Relaxed structures: amorphous Co71Ta20Hf9

A learned potential made each cell by melting and quenching, and DFT then relaxed it at 0 K.

A cell of the glass, with its volume free (Co70Hf9Ta20), relaxed in r2SCAN:
99
Lattice="10.9053 0 0 0 10.9053 0 0 0 10.9053" pbc="T T T"
Ta 1.973 6.037 0.002
Co 10.826 9.913 0.004
Co 6.603 2.705 0.116
Co 5.474 5.121 0.092
Co 9.299 3.172 0.387
Ta 0.876 3.572 0.827
Co 0.033 1.301 0.932
Co 7.113 6.562 1.01
Ta 6.349 10.491 1.057
Hf 9.842 5.871 1.234
Hf 8.805 8.65 1.432
Co 3.701 10.884 1.392
Co 2.58 1.981 1.729
Co 0.616 7.989 1.668
Co 4.515 8.824 1.67
Co 1.432 10.311 1.679
Co 7.856 4.305 1.79
Co 7.454 1.73 1.931
Co 3.402 4.829 2.002
Co 2.828 7.358 2.078
Co 5.128 6.566 2.195
Co 5.689 4.258 2.281
Co 9.508 10.848 2.317
Ta 5.082 1.826 2.437
Co 1.18 5.743 2.539
Co 9.423 2.38 2.65
Co 6.546 8.48 2.83
Hf 0.687 1.255 3.401
Co 1.894 3.551 3.407
Ta 7.781 6.34 3.508
Co 0.031 9.392 3.462
Co 2.716 9.678 3.512
Ta 10.423 4.305 3.661
Co 4.997 10.293 3.687
Co 10.227 6.936 3.788
Hf 7.496 0.169 4.039
Co 4.267 7.865 4.008
Co 3.197 1.029 4.072
Co 4.124 3.428 4.117
Co 1.518 7.757 4.081
Co 8.746 8.863 4.199
Hf 7.174 3.407 4.258
Co 5.312 5.615 4.3
Ta 2.824 5.687 4.563
Co 9.933 0.107 4.987
Co 5.531 1.663 5.092
Co 9.472 2.514 5.15
Ta 6.447 8.38 5.359
Co 8.92 4.896 5.478
Co 10.732 8.617 5.723
Co 3.966 9.373 5.822
Ta 1.537 10.436 5.758
Hf 1.6 3.037 5.851
Co 8.724 7.204 5.917
Co 6.794 5.832 6.037
Co 3.563 1.392 6.246
Co 5.941 10.662 6.31
Hf 0.167 5.985 6.391
Co 4.583 6.793 6.408
Co 2.212 7.916 6.358
Co 7.936 1.247 6.638
Hf 4.636 4.037 6.573
Co 7.248 3.59 6.844
Co 10.429 1.358 6.905
Ta 8.877 9.749 6.87
Co 2.56 5.513 6.962
Co 10.027 3.606 7.218
Co 5.764 1.746 7.623
Co 1.556 1.064 7.813
Co 8.474 5.51 7.773
Co 7.586 7.906 7.906
Co 5.527 8.766 7.858
Co 9.927 7.551 8.069
Ta 3.772 10.677 8.055
Ta 0.794 9.305 8.364
Co 3.585 2.376 8.491
Ta 6.113 6.015 8.602
Co 1.321 6.652 8.642
Ta 3.506 7.743 8.571
Co 9.885 0.235 8.749
Ta 1.664 3.812 8.746
Ta 8.301 2.688 8.849
Ta 6.819 10.706 8.862
Co 3.777 5.257 9.049
Co 5.722 3.532 9.062
Ta 10.246 5.051 9.43
Co 10.716 2.373 9.491
Co 8.867 9.207 9.582
Co 8.438 6.92 9.921
Co 5.007 1.159 10.155
Co 4.531 9.67 10.225
Hf 2.012 0.801 10.287
Co 7.724 4.739 10.3
Co 10.75 7.658 10.313
Co 6.473 8.278 10.307
Co 2.283 8.798 10.67
Ta 8.765 0.674 10.899
Ta 3.743 3.373 10.855
Co 4.402 7.145 10.894

A cell of the glass, with its volume free (Co72Hf9Ta20), relaxed in r2SCAN:
101
Lattice="10.958 0 0 0 10.958 0 0 0 10.958" pbc="T T T"
Co 5.699 2.7 0.058
Co 9.666 0.776 0.27
Ta 9.801 6.048 0.343
Co 4.497 9.729 0.316
Co 7.429 4.297 0.542
Co 9.575 3.128 0.783
Co 1.013 1.889 0.912
Co 0.545 10.325 0.875
Co 4.719 7.472 1.185
Co 2.462 8.693 1.171
Co 2.756 0.218 1.356
Co 3.787 2.385 1.519
Co 5.317 0.581 1.637
Co 8.577 7.719 1.58
Ta 6.581 9.216 1.647
Co 4.374 4.965 1.746
Hf 7.773 1.055 1.82
Ta 0.22 7.989 2.02
Ta 2.17 4.132 2.128
Ta 6.815 6.241 2.225
Co 0.22 5.499 2.252
Co 9.419 9.862 2.348
Co 8.84 4.574 2.416
Co 10.536 0.94 2.522
Ta 6.076 3.379 2.6
Co 10.878 3.208 2.715
Co 4.126 9.51 2.693
Hf 3.093 6.999 3.111
Co 1.923 1.84 3.208
Co 8.888 2.519 3.542
Co 9.294 6.615 3.59
Ta 1.528 10.133 3.553
Ta 4.066 0.956 3.757
Co 5.613 7.902 3.79
Co 7.97 8.628 3.814
Co 3.98 3.51 4.029
Co 5.351 5.462 4.091
Ta 6.319 10.493 4.231
Co 0.798 6.479 4.291
Co 7.604 4.514 4.377
Co 1.385 4.016 4.495
Co 10.5 8.587 4.547
Ta 9.118 0.016 4.563
Co 6.8 1.995 4.582
Ta 10.053 4.684 4.959
Co 3.865 9.252 4.982
Ta 0.305 1.8 5.063
Co 3.174 5.393 5.197
Ta 7.676 6.748 5.548
Co 2.537 0.543 5.611
Co 8.662 2.638 5.845
Co 4.748 6.904 5.803
Co 0.41 10.304 5.848
Ta 1.941 7.857 5.9
Co 5.019 1.714 6.005
Co 6.255 8.767 6.031
Co 10.205 6.922 6.25
Co 8.678 9.129 6.218
Hf 5.914 4.133 6.335
Hf 2.755 3.002 6.383
Co 7.409 0.467 6.48
Co 1.233 5.386 6.542
Co 4.846 10.537 6.681
Co 10.786 3.38 7.03
Co 9.792 0.801 7.089
Co 8.522 4.957 7.162
Co 2.418 9.897 7.233
Co 4.194 8.338 7.495
Co 1.137 1.101 7.69
Ta 3.407 5.721 7.923
Hf 10.645 9.014 7.887
Co 3.469 0.986 8.028
Co 8.321 2.66 7.998
Ta 6.261 6.634 8.056
Ta 7.167 9.472 8.217
Co 1.839 7.509 8.324
Co 8.763 7.212 8.395
Hf 6.047 1.466 8.481
Ta 0.002 5.754 8.601
Co 4.35 3.462 8.678
Co 1.738 3.811 8.707
Co 8.597 0.377 8.985
Co 6.692 4.177 8.992
Co 4.795 10.047 8.985
Ta 10.508 2.45 9.318
Co 0.013 10.891 9.499
Co 8.981 4.49 9.552
Co 4.006 7.72 9.771
Hf 2.307 9.812 9.789
Co 2.075 1.712 9.855
Co 7.917 2.265 10.285
Co 0.28 8.069 10.313
Co 6.253 8.319 10.259
Co 4.186 1.017 10.43
Co 7.459 6.445 10.408
Ta 5.119 5.496 10.511
Co 6.654 10.918 10.539
Hf 8.999 9.201 10.641
Co 3.129 3.804 10.655
Co 0.569 4.167 10.841
Hf 2.121 6.334 10.94

A cell of the glass, with its volume free (Co70Hf9Ta20), relaxed in r2SCAN:
99
Lattice="10.9079 0 0 0 10.9079 0 0 0 10.9079" pbc="T T T"
Co 8.122 3.568 0.015
Co 3.104 4.532 0.156
Co 4.705 0.26 0.449
Co 6.262 1.916 0.451
Co 5.655 4.227 0.828
Co 10.648 7.556 0.813
Co 2.089 6.778 1.25
Ta 8.306 8.208 1.201
Hf 10.239 3.033 1.283
Co 6.045 6.886 1.312
Hf 8.16 0.502 1.535
Co 8.002 5.45 1.502
Co 0.37 0.616 1.61
Co 6.274 9.668 1.742
Ta 3.444 2.488 1.753
Ta 4.122 8.428 1.891
Co 1.593 4.47 2.012
Co 10.248 5.501 1.977
Ta 1.322 9.064 2.131
Co 7.455 3.129 2.217
Co 3.157 10.789 2.193
Ta 3.991 5.462 2.293
Co 5.629 0.944 2.656
Co 9.882 9.57 2.948
Co 1.229 2.3 3.082
Co 5.349 3.27 3.172
Co 6.322 5.375 3.259
Co 10.758 7.258 3.31
Co 9.657 1.095 3.418
Co 6.931 7.894 3.382
Co 9.12 3.459 3.718
Co 7.58 10.128 3.804
Co 2.941 3.821 3.972
Co 4.8 7.354 3.989
Co 3.343 1.111 4.136
Hf 8.664 5.94 4.119
Ta 0.982 0.175 4.205
Ta 0.446 4.4 4.249
Hf 2.201 6.885 4.245
Co 2.968 9.313 4.156
Hf 7.344 1.789 4.582
Ta 5.125 10.275 4.678
Co 9.029 8.248 4.904
Co 0.517 8.854 5.023
Co 4.871 2.426 5.223
Co 10.325 2.195 5.282
Ta 4.479 5.028 5.304
Co 6.44 6.506 5.598
Co 7.224 4.275 5.688
Co 10.737 6.596 5.73
Ta 9.273 10.522 5.705
Co 6.826 8.75 5.805
Ta 2.136 2.357 5.922
Co 4.153 7.93 6.089
Co 9.598 4.429 6.167
Co 1.863 5.018 6.301
Co 6.934 0.278 6.593
Ta 2.547 10.048 6.561
Co 0.407 0.504 6.814
Co 1.743 7.477 6.879
Co 4.363 0.995 6.957
Co 6.191 2.568 7.134
Hf 8.444 6.856 7.239
Co 10.554 8.668 7.213
Co 0.226 3.101 7.344
Co 3.866 3.54 7.338
Ta 8.759 2.023 7.421
Co 5.2 9.754 7.385
Co 3.499 6.095 7.616
Ta 5.854 5.017 7.844
Co 5.724 7.516 7.84
Co 10.791 5.609 8.048
Co 7.5 9.273 8.027
Co 8.376 4.433 8.209
Co 2.293 1.543 8.305
Co 3.474 8.402 8.4
Co 9.407 10.555 8.384
Ta 1.933 4.18 8.809
Co 1.147 9.955 8.813
Co 6.368 0.541 8.987
Co 3.758 10.677 8.991
Co 6.831 2.928 9.245
Ta 0.047 1.416 9.297
Co 9.555 8.235 9.305
Hf 4.343 2.483 9.639
Co 10.177 3.648 9.575
Hf 1.226 7.389 9.551
Co 7.257 7.454 9.746
Co 8.531 1.414 10.003
Co 6.762 5.315 10.097
Ta 5.548 9.173 10.123
Ta 9.328 5.904 10.237
Hf 4.309 6.455 10.219
Co 7.941 9.916 10.32
Co 2.949 8.924 10.724
Ta 2.219 0.365 10.853
Co 1.574 2.716 10.861
Co 0.704 5.15 10.866
Ta 10.44 9.919 10.87

A cell of the glass, with its volume free (Co72Hf9Ta20), relaxed in r2SCAN:
101
Lattice="10.9595 0 0 0 10.9595 0 0 0 10.9595" pbc="T T T"
Co 0.611 2.511 0.089
Ta 2.532 4.588 0.207
Co 3.773 10.141 0.461
Co 2.98 2.174 0.579
Co 9.882 7.061 0.719
Co 8.246 1.101 0.944
Ta 7.139 3.528 0.912
Co 6.68 10.135 0.883
Co 0.135 4.876 1.137
Co 5.376 8.119 1.097
Co 1.664 6.672 1.34
Hf 5.168 1.292 1.365
Co 9.651 3.037 1.354
Ta 9.329 9.695 1.404
Co 4.589 3.958 1.626
Co 7.58 7.583 1.747
Co 4.004 6.276 1.781
Hf 1.66 0.384 1.859
Co 8.863 5.353 2.016
Co 0.436 8.452 2.013
Co 6.315 5.613 2.055
Co 10.149 0.993 2.448
Co 0.86 2.976 2.397
Ta 2.956 8.624 2.414
Co 2.32 4.818 2.785
Co 5 10.056 2.824
Ta 7.503 0.449 3.191
Co 5.457 7.44 3.323
Co 9.378 7.975 3.259
Co 6.308 3.204 3.417
Ta 0.073 6.143 3.391
Co 7.097 8.989 3.472
Hf 3.262 2.648 3.597
Hf 9.143 3.276 3.833
Ta 0.238 9.647 3.892
Co 2.812 6.663 3.991
Co 5.326 1.235 4.14
Co 0.694 1.415 4.232
Ta 7.943 6.302 4.209
Ta 4.982 5.257 4.312
Ta 3.044 10.817 4.566
Co 9.437 0.576 4.687
Co 0.85 3.803 4.66
Co 4.2 8.571 4.733
Co 5.883 10.193 5.15
Ta 8.555 9.335 5.41
Co 9.997 5.091 5.545
Co 10.575 7.639 5.545
Co 1.958 8.588 5.452
Co 5.114 3.094 5.587
Co 7.212 4.458 5.628
Co 2.981 4.42 5.709
Ta 7.375 1.638 5.83
Co 1.356 6.073 5.82
Co 1.911 2.052 6.075
Co 10.106 2.365 6.109
Co 3.574 6.788 6.241
Hf 6.138 7.62 6.258
Ta 0.53 10.631 6.33
Co 4.546 0.978 6.444
Co 8.591 6.773 6.704
Ta 3.942 9.541 7.008
Co 9.183 0.067 7.146
Co 0.822 3.943 7.07
Co 3.621 2.965 7.446
Co 6.511 10.592 7.387
Ta 5.473 4.881 7.464
Co 10.052 8.663 7.531
Co 10.865 6.082 7.682
Co 2.434 0.534 7.755
Hf 8.844 4.316 7.751
Co 5.939 2.391 7.889
Ta 1.556 7.949 7.909
Co 7.866 8.749 8.06
Co 8.133 1.924 8.152
Ta 2.671 5.263 8.384
Co 4.275 7.235 8.377
Hf 10.895 1.776 8.466
Co 6.904 6.615 8.7
Co 0.496 10.252 8.725
Co 2.275 2.718 9.248
Co 9.232 6.734 9.158
Co 3.002 9.568 9.164
Ta 4.426 0.884 9.255
Co 6.993 4.017 9.457
Co 0.342 4.285 9.455
Hf 5.569 8.993 9.57
Hf 8.315 10.769 9.623
Co 4.634 3.369 9.899
Co 10.017 8.786 9.882
Co 0.67 6.516 10.05
Co 9.072 2.524 10.126
Co 1.952 0.543 10.177
Co 6.614 1.714 10.166
Ta 5.154 5.751 10.432
Co 3.203 7.373 10.537
Co 7.821 8.256 10.523
Co 9.344 4.77 10.552
Co 10.557 0.38 10.862
Co 7.55 6.023 10.941
Ta 1.293 9.027 10.86
